Relaxed surfaces of La2PbO2 (I4/mmm)

Miller indices refer to the conventional cell with roughly a = 4.0 Å, c = 14.7 Å. A slab's termination, or an adsorbate's site, needn't be the most stable one. Unless it was free, the lattice is the bulk crystal's, which may come from another functional.

A (103) slab (10 La, 10 O and 5 Pb atoms), relaxed in r2SCAN+rVV10:
25
Lattice="4.0083 0 0 -2.0042 9.5633 0 0 0 29.6667" pbc="T T F"
O 2.004 2.871 7.735
La 0 3.834 8.419
La 2.004 0.73 8.696
Pb 2.004 6.862 8.927
O 0 1.67 9.34
O 2.004 0.552 10.976
Pb 2.004 4.74 11.385
La 0 1.512 11.789
La 0 7.865 11.804
O 2.004 8.838 12.581
O 0 7.454 14.107
Pb 2.004 2.003 14.833
La 0 5.158 14.761
La 2.004 8.412 14.905
O 2.004 6.115 15.559
O 0 4.731 17.086
La 0 2.494 17.877
La 2.004 5.704 17.863
Pb 0 8.83 18.282
O 2.004 3.454 18.691
O 0 2.336 20.326
Pb 0 6.707 20.74
La 2.004 3.276 20.971
La 0 0.172 21.247
O 2.004 1.135 21.932

A (318) slab (20 La, 20 O and 10 Pb atoms), relaxed in r2SCAN+rVV10:
50
Lattice="9.771 0 0 4.838 11.6762 0 0 0 26.113" pbc="T T F"
O 12.236 8.659 7.715
La 11.616 6.551 8.088
La 4.639 8.711 8.736
O 6.666 0.813 8.753
O 3.877 6.576 8.82
Pb 8.42 7.989 8.839
La 11.013 10.259 8.845
Pb 7.709 11.041 9.664
La 8.769 1.001 9.768
O 13.146 10.376 9.803
O 5.642 4.333 9.947
La 5.22 2.156 9.993
Pb 11.216 3.882 10.411
La 7.791 4.737 10.745
O 7.367 2.399 10.926
La 4.289 5.846 11.021
O 4.809 8.223 10.954
Pb 10.523 7.147 11.256
La 7.006 8.474 11.902
O 9.01 0.369 11.971
O 6.467 6.18 11.978
La 13.279 9.75 12.174
Pb 9.681 11.218 12.448
La 1.418 0.584 12.91
O 8.216 4.142 13.012
O 5.666 9.979 13.101
La 7.626 1.861 13.203
Pb 4.201 2.903 13.665
La 10.373 4.371 13.939
O 9.804 2.076 14.142
O 7.414 7.941 14.135
La 6.876 5.647 14.211
Pb 3.359 6.974 14.857
La 9.593 8.275 15.092
O 1.677 0.046 15.187
O 9.073 5.898 15.159
La 6.091 9.384 15.368
Pb 12.437 10.239 15.702
La 3.824 0.288 16.12
O 8.24 9.788 16.166
La 10.046 1.444 16.345
O 10.506 3.745 16.31
Pb 6.173 3.08 16.449
La 2.869 3.862 17.268
Pb 5.461 6.132 17.274
O 10.005 7.545 17.294
O 2.378 1.632 17.36
La 9.243 5.41 17.377
La 12.037 7.57 18.025
O 11.417 5.462 18.398

A (318) slab (30 La, 30 O and 15 Pb atoms), relaxed in r2SCAN+rVV10:
75
Lattice="9.771 0 0 4.838 11.6762 0 0 0 31.3496" pbc="T T F"
O 12.188 8.593 7.725
La 11.572 6.496 8.142
O 6.63 0.783 8.742
La 4.595 8.651 8.745
La 10.993 10.237 8.834
O 3.823 6.527 8.859
Pb 8.368 7.95 8.874
Pb 7.686 10.948 9.681
La 8.729 0.978 9.771
O 13.121 10.342 9.786
La 5.205 2.172 9.99
O 5.624 4.348 9.962
Pb 11.24 3.765 10.455
La 7.742 4.73 10.824
O 7.345 2.394 10.906
O 4.764 8.188 10.959
La 4.252 5.817 11.09
Pb 10.479 7.161 11.296
O 8.961 0.346 11.956
La 6.92 8.411 11.966
O 6.399 6.132 12.088
La 13.226 9.73 12.176
Pb 9.662 11.138 12.349
La 1.371 0.573 12.904
O 8.118 4.137 13.064
O 5.598 9.967 13.091
La 7.61 1.848 13.23
Pb 4.128 2.915 13.471
La 10.319 4.375 13.919
O 9.799 2.085 14.096
O 7.31 7.891 14.188
La 6.754 5.585 14.361
Pb 3.316 7.054 14.777
La 9.526 8.138 14.987
O 1.676 0.021 15.149
O 8.974 5.857 15.16
La 5.96 9.415 15.384
Pb 12.237 10.674 15.675
La 3.906 0.257 15.966
O 10.663 3.815 16.19
O 8.19 9.651 16.2
La 10.111 1.534 16.363
Pb 6.549 2.618 16.572
La 3.112 4.087 16.988
O 2.556 1.781 17.162
O 9.838 7.587 17.254
La 9.318 5.297 17.431
Pb 5.738 6.757 17.879
La 12.026 7.824 18.12
O 11.519 5.535 18.286
O 9.106 11.381 18.258
La 8.495 9.099 18.445
Pb 5.042 10.21 19.001
La 11.249 11.618 19.174
O 3.467 3.54 19.262
La 2.946 1.261 19.384
O 10.676 9.326 19.394
Pb 9.158 2.511 20.054
La 5.614 3.855 20.26
O 5.102 1.484 20.391
O 12.292 7.278 20.444
La 2.124 4.942 20.525
Pb 8.397 5.907 20.895
O 4.242 5.324 21.388
La 4.661 7.5 21.359
La 10.908 8.694 21.578
O 11.354 11.007 21.564
Pb 7.018 10.4 21.669
Pb 1.498 1.722 22.476
O 6.043 3.145 22.491
La 13.482 11.112 22.516
La 5.271 1.021 22.605
O 13.007 8.889 22.607
La 8.065 3.176 23.208
O 7.449 1.079 23.624

A (101) slab (12 La, 12 O and 6 Pb atoms), relaxed in r2SCAN+rVV10:
30
Lattice="4.0083 0 0 -2.0042 7.7021 0 0 0 37.5695" pbc="T T F"
O 0 2.098 7.883
La 2.004 1.062 7.994
Pb 2.004 6.306 9.67
O 2.004 2.217 9.906
La 0 3.408 10.059
La 2.004 0.732 11.794
O 0 2.006 11.971
Pb 2.004 5.501 12.707
O 2.004 1.517 13.982
La 0 2.709 14.247
La 0 7.423 15.567
O 0 0.909 15.826
Pb 2.004 4.49 17.159
O 2.004 0.405 17.777
La 0 1.627 18.096
La 0 6.476 19.474
O 2.004 7.698 19.792
Pb 2.004 3.613 20.411
O 0 7.195 21.744
La 0 0.68 22.002
La 0 5.394 23.323
O 2.004 6.586 23.587
Pb 2.004 2.602 24.863
O 0 6.098 25.599
La 2.004 7.371 25.776
La 0 4.695 27.51
O 2.004 5.886 27.663
Pb 2.004 1.797 27.899
La 2.004 7.041 29.576
O 0 6.005 29.686

A (105) slab (24 La, 24 O and 12 Pb atoms), relaxed in r2SCAN+rVV10:
60
Lattice="8.0167 0 0 -2.0042 12.4789 0 0 0 29.9726" pbc="T T F"
Pb 5.808 12.259 8.271
O 1.951 5.59 8.451
O 6.054 5.63 8.51
La 1.925 3.311 8.733
La 6.064 3.328 8.769
La 3.985 6.321 9.35
O 3.985 3.888 9.505
La 0.018 6.398 9.453
O 0.002 4.03 9.708
Pb 5.537 9.584 9.697
Pb 2.223 9.109 10.38
O 1.978 2.326 10.795
O 6.001 2.383 10.849
La -0.05 12.42 11.1
La 5.997 0.006 11.175
La -0.002 3.092 11.946
La 3.972 3.083 11.879
O 3.956 0.715 12.021
O 0.005 0.732 12.109
Pb 2.15 6.261 12.425
Pb 5.915 5.978 12.652
O -0.033 11.496 13.207
O 4.019 11.551 13.288
La 0.012 9.132 13.399
La 4.017 9.169 13.422
La 1.978 12.246 14.251
La 6.02 12.269 14.307
O 1.993 9.883 14.394
O 6.026 9.9 14.415
Pb 5.918 2.951 14.874
Pb 2.098 2.694 15.099
O -0.014 8.224 15.558
O 4.02 8.241 15.578
La -0.008 5.855 15.665
La 4.035 5.878 15.721
La 1.996 8.955 16.551
La 6.001 8.992 16.574
O 1.994 6.573 16.684
O 6.045 6.628 16.766
Pb 0.098 12.146 17.321
Pb 3.862 11.863 17.548
O -0.005 4.913 17.863
La 0.002 2.553 18.026
O 4.06 4.931 17.952
La 4.045 2.562 18.094
La 2.019 5.639 18.797
La 6.062 5.704 18.873
O 2.016 3.262 19.124
O 6.038 3.319 19.178
Pb 3.79 9.015 19.592
O -0.002 1.615 20.264
Pb 0.475 8.54 20.276
O 4.032 1.757 20.467
La 5.995 11.726 20.519
La 2.028 11.803 20.622
La 1.953 2.317 21.203
La 6.092 2.335 21.239
O 1.962 0.015 21.462
O 6.065 0.055 21.521
Pb 0.205 5.865 21.701

A (105) slab (36 La, 36 O and 18 Pb atoms), relaxed in r2SCAN+rVV10:
90
Lattice="8.0167 0 0 -2.0042 12.4789 0 0 0 37.1389" pbc="T T F"
Pb 5.816 12.431 8.236
O 1.936 5.693 8.451
O 6.078 5.74 8.502
La 1.908 3.417 8.748
La 6.08 3.438 8.791
La 3.992 6.418 9.321
O 3.985 3.976 9.477
La 0.021 6.508 9.465
Pb 5.438 9.745 9.486
O 0.003 4.154 9.761
Pb 2.246 9.235 10.384
O 1.961 2.43 10.807
O 6.014 2.487 10.868
La 1.951 0.04 11.101
La 6.009 0.106 11.181
La 3.969 3.168 11.879
O 3.955 0.787 11.979
La -0.008 3.193 11.986
O 0.009 0.84 12.128
Pb 2.306 6.402 12.387
Pb 5.795 6.113 12.614
O -0.046 11.543 13.168
O 4.048 11.612 13.261
La 0.02 9.188 13.441
La 4.034 9.243 13.496
La 1.983 12.291 14.227
La 6.032 12.336 14.329
O 1.992 9.934 14.408
O 6.049 9.982 14.46
Pb 5.768 2.919 14.971
Pb 2.229 2.78 15.086
O -0.011 8.29 15.576
O 4.033 8.341 15.654
La -0.02 5.933 15.775
La 4.019 5.967 15.808
La 1.997 9.026 16.621
La 6.034 9.055 16.65
O 1.982 6.653 16.73
O 6.032 6.712 16.815
Pb 3.78 12.141 17.35
Pb 0.24 12.22 17.303
O -0.026 5.012 17.918
O 4.031 5.073 17.989
La -0.012 2.673 18.149
La 4.027 2.717 18.203
La 1.986 5.75 18.936
La 6.024 5.795 18.99
O 1.982 3.394 19.15
O 6.038 3.456 19.221
Pb 3.768 8.727 19.835
Pb 0.228 8.806 19.789
O -0.02 1.756 20.324
O 4.031 1.815 20.408
La 2.012 11.921 20.518
La 5.991 11.891 20.489
La 1.993 2.501 21.331
La 6.033 2.535 21.364
O 1.979 0.127 21.485
O 6.023 0.178 21.562
Pb 3.783 5.688 22.053
Pb 0.245 5.549 22.168
O 2.016 11.013 22.731
O 5.976 10.965 22.679
La 5.993 8.61 22.81
La 2.025 8.656 22.912
La -0.025 11.704 23.643
La 3.989 11.759 23.698
O -0.04 9.335 23.878
O 4.054 9.404 23.971
Pb 0.218 2.355 24.525
Pb 3.707 2.066 24.752
O 6.003 7.628 25.011
La 6.02 5.275 25.153
O 2.057 7.681 25.16
La 2.044 5.3 25.26
La 0.003 8.362 25.958
La 4.062 8.428 26.038
O -0.001 5.98 26.271
O 4.051 6.038 26.332
Pb 1.762 11.712 26.755
O 6.009 4.314 27.377
La 5.992 1.959 27.674
O 2.028 4.492 27.662
Pb -1.429 11.202 27.653
La 2.021 2.05 27.818
La -0.067 5.029 28.348
La 4.105 5.051 28.391
O -0.066 2.728 28.636
O 4.077 2.775 28.688
Pb 6.209 8.516 28.902

A (219) slab (18 La, 18 O and 9 Pb atoms), relaxed in r2SCAN+rVV10:
45
Lattice="8.9629 0 0 -2.6889 10.9716 0 0 0 25.9679" pbc="T T F"
O -1.033 7.693 7.812
La 0.752 6.311 8.089
La -0.071 9.77 8.168
O 1.647 8.341 8.317
Pb 1.52 2.965 8.403
O 4.6 9.02 9.048
La 6.23 7.487 9.38
La 8.121 0.18 9.456
Pb 7.579 4.03 9.455
O -1.758 9.641 9.693
O 0.917 10.396 10.142
Pb 3.196 5.172 10.399
La 2.734 8.812 10.366
La 4.444 1.631 10.563
O 6.255 0.102 10.785
O 0.009 0.62 11.542
Pb 0.051 6.358 11.513
La 0.877 2.835 11.835
La -0.836 10.129 11.83
O 2.715 1.35 12.051
O 5.397 2.147 12.593
La 7.117 0.535 12.991
La 6.327 4.309 12.977
Pb 5.378 7.908 12.984
O 8.047 2.696 13.375
O 1.766 3.494 13.917
La 3.605 2.009 14.133
La 2.628 5.686 14.138
O 4.472 4.224 14.426
Pb 1.742 9.458 14.454
O 7.189 4.742 15.183
La 0.037 3.213 15.405
La -0.941 7.004 15.602
Pb -1.404 10.644 15.569
O 0.875 5.419 15.826
O 3.551 6.174 16.275
Pb 5.865 0.814 16.513
La 5.323 4.664 16.512
La 4.526 8.328 16.588
O 6.156 6.795 16.92
Pb 2.961 1.879 17.565
O 0.145 7.475 17.651
La 1.863 6.046 17.799
La 1.04 9.504 17.879
O 2.825 8.123 18.155

A (219) slab (28 La, 28 O and 14 Pb atoms), relaxed in r2SCAN+rVV10:
70
Lattice="8.9629 0 0 -2.6889 10.9716 0 0 0 32.0432" pbc="T T F"
O -1.057 7.681 7.822
La 0.742 6.316 8.082
La -0.09 9.766 8.183
O 1.63 8.351 8.293
Pb 1.549 2.982 8.462
O 4.622 8.999 9.052
La 6.233 7.473 9.406
La 8.133 0.177 9.466
Pb 7.616 3.986 9.488
O -1.754 9.603 9.732
O 0.896 10.392 10.145
Pb 3.153 5.184 10.428
La 2.726 8.831 10.36
La 4.418 1.591 10.642
O 6.253 0.118 10.738
O 0.025 0.59 11.535
Pb 0.139 6.32 11.502
La 0.914 2.775 11.92
La -0.834 10.082 11.866
O 2.729 1.255 12.184
O 5.344 2.07 12.683
La 7.13 0.535 13.003
La 6.269 4.223 13.007
Pb 5.189 7.993 13.087
O 8.024 2.706 13.33
O 1.831 3.327 13.992
Pb 2.05 9.11 14.076
La 2.704 5.521 14.223
La 3.612 1.835 14.316
O 4.498 4.005 14.553
O 7.156 4.756 15.089
La -0.911 6.908 15.382
Pb -1.978 10.575 15.437
La -0.017 3.229 15.46
O 0.882 5.426 15.683
O 3.6 6.008 16.36
Pb 6.46 0.859 16.606
La 4.498 8.204 16.583
La 5.393 4.526 16.661
O 6.289 6.677 16.954
O -0.017 7.428 17.49
La 0.869 9.599 17.727
La 1.777 5.912 17.82
Pb 2.431 2.323 17.967
O 2.65 8.107 18.051
O 5.42 8.728 18.713
Pb -0.708 3.44 18.957
La 7.176 7.211 19.036
La -2.649 10.898 19.04
O -0.863 9.363 19.36
O 1.752 10.179 19.86
La 3.568 8.658 20.123
La 5.315 1.351 20.177
Pb 4.343 5.113 20.542
O 4.457 10.844 20.508
O 0.917 0.344 21.305
La 0.063 9.843 21.401
Pb 1.329 6.25 21.615
La 1.756 2.602 21.683
O 3.586 1.041 21.898
O 6.235 1.831 22.311
La 8 0.285 22.577
La 7.212 3.96 22.637
Pb 5.828 7.447 22.555
O -0.14 2.435 22.991
Pb 2.933 8.451 23.581
O 2.851 3.083 23.75
La 4.571 1.668 23.861
La 3.739 5.118 23.961
O 5.538 3.752 24.221

A (215) slab (14 La, 14 O and 7 Pb atoms), relaxed in r2SCAN+rVV10 with the first 13 atoms held:
35
Lattice="8.9629 0 0 -4.4814 8.6827 0 0 0 25.8795" pbc="T T F"
O 4.481 7.811 11.021
Pb 3.585 3.701 11.404
O -1.793 8.274 11.788
La 0.896 1.112 11.918
La 2.689 7.215 12.426
O 5.378 0.053 12.556
Pb 0 4.626 12.94
O 8.067 0.516 13.324
La 6.274 2.037 13.453
La -0.896 8.14 13.961
O 1.793 0.979 14.091
Pb 5.378 5.551 14.475
O 4.481 1.441 14.859
O 2.703 5.909 7.934
La 4.301 4.422 8.128
Pb 1.647 2.206 8.827
O 5.287 6.219 8.761
La 3.703 7.881 8.875
La 0.867 5.486 9.317
O -0.814 6.923 9.521
Pb -1.45 2.821 9.871
O 1.847 7.441 10.189
La 4.443 0.2 10.396
La -2.601 6.269 10.84
La 2.601 2.983 15.04
La 0.039 0.37 15.484
O 7.115 1.811 15.69
Pb 1.45 6.431 16.008
O 0.814 2.329 16.358
La -0.867 3.766 16.562
La 5.26 1.371 17.004
O 3.676 3.033 17.118
Pb -1.647 7.047 17.053
La 4.662 4.831 17.752
O 6.26 3.343 17.946

A (112) slab (12 La, 12 O and 6 Pb atoms), relaxed in r2SCAN+rVV10:
30
Lattice="5.6686 0 0 0 7.9586 0 0 0 30.6507" pbc="T T F"
La 0 4.633 8.005
O 1.338 3.094 8.639
O 4.331 3.094 8.639
Pb 2.834 6.832 9.085
La 0 1.383 9.52
La 2.834 3.582 10.346
Pb 0 6.012 11.121
O 1.403 1.95 11.297
O 4.266 1.95 11.297
La 2.834 0.311 12.224
La 0 2.603 13.084
O 1.412 0.948 13.986
O 4.256 0.948 13.986
Pb 2.834 4.839 14.243
La 0 7.251 14.898
La 2.834 1.6 15.753
Pb 0 4.013 16.407
O 1.422 7.904 16.665
O 4.247 7.904 16.665
La 2.834 6.248 17.567
La 0 0.582 18.426
O 1.431 6.901 19.353
O 4.237 6.901 19.353
Pb 2.834 2.839 19.53
La 0 5.27 20.305
La 2.834 7.468 21.131
Pb 0 2.019 21.565
O 1.496 5.757 22.012
O 4.172 5.757 22.012
La 2.834 4.218 22.646

A (112) slab (16 La, 16 O and 8 Pb atoms), relaxed in r2SCAN+rVV10:
40
Lattice="5.6686 0 0 0 7.9586 0 0 0 35.9477" pbc="T T F"
La 0 4.644 7.989
O 1.338 3.103 8.619
O 4.331 3.103 8.619
Pb 2.834 6.841 9.068
La 0 1.392 9.502
La 2.834 3.59 10.327
Pb 0 6.023 11.1
O 1.403 1.959 11.277
O 4.266 1.959 11.277
La 2.834 0.322 12.208
La 0 2.613 13.064
O 1.414 0.961 13.968
O 4.255 0.961 13.968
Pb 2.834 4.849 14.216
La 0 7.267 14.881
La 2.834 1.61 15.741
Pb 0 4.021 16.374
O 1.418 7.92 16.646
O 4.251 7.92 16.646
La 2.834 6.249 17.526
La 0 0.584 18.421
O 1.416 6.872 19.301
O 4.252 6.872 19.301
Pb 2.834 2.811 19.574
La 0 5.222 20.206
La 2.834 7.524 21.067
Pb 0 1.983 21.732
O 1.421 5.872 21.98
O 4.248 5.872 21.98
La 2.834 4.22 22.883
La 0 6.511 23.74
O 1.431 4.874 24.671
O 4.237 4.874 24.671
Pb 2.834 0.81 24.848
La 0 3.243 25.621
La 2.834 5.441 26.446
Pb 0 7.95 26.88
O 1.497 3.73 27.328
O 4.172 3.73 27.328
La 2.834 2.189 27.959

A (217) slab (16 La, 16 O and 8 Pb atoms), relaxed in r2SCAN+rVV10 with the first 15 atoms held:
40
Lattice="8.9629 0 0 0.8963 9.7298 0 0 0 26.2584" pbc="T T F"
La 8.963 9.566 11.476
O 1.793 8.044 11.588
Pb 7.17 3.468 11.93
O 4.481 8.622 12.273
La 6.274 7.099 12.385
La 4.481 0.992 12.846
O 7.17 9.2 12.958
Pb 3.585 4.624 13.3
O 8.963 0.048 13.643
La 2.689 8.255 13.755
La 0.896 2.148 14.216
O 2.689 0.626 14.328
Pb 8.963 5.779 14.671
O 5.378 1.204 15.013
La 8.067 9.411 15.125
O 6.189 5.252 8.085
La 7.925 3.857 8.191
Pb 8.8 0.591 8.283
O 8.857 5.737 8.777
La 7.227 7.303 8.756
Pb 5.826 1.468 9.421
La 4.506 4.849 9.617
O 2.805 6.293 9.575
La 3.518 8.401 10.123
O 5.408 6.968 10.153
Pb 1.376 2.368 10.475
La 0.934 5.908 10.882
O 8.072 7.448 10.86
La 6.194 3.347 15.69
O 8.038 1.78 15.786
Pb 5.297 6.795 15.865
La 3.567 0.828 16.437
O 1.768 2.331 16.427
La 2.756 4.453 16.945
O 4.387 2.88 17.073
Pb 1.701 7.838 17.092
La 8.947 2.144 17.842
O 7.294 3.68 17.758
La 8.249 5.634 18.027
O 0.95 4.189 18.397
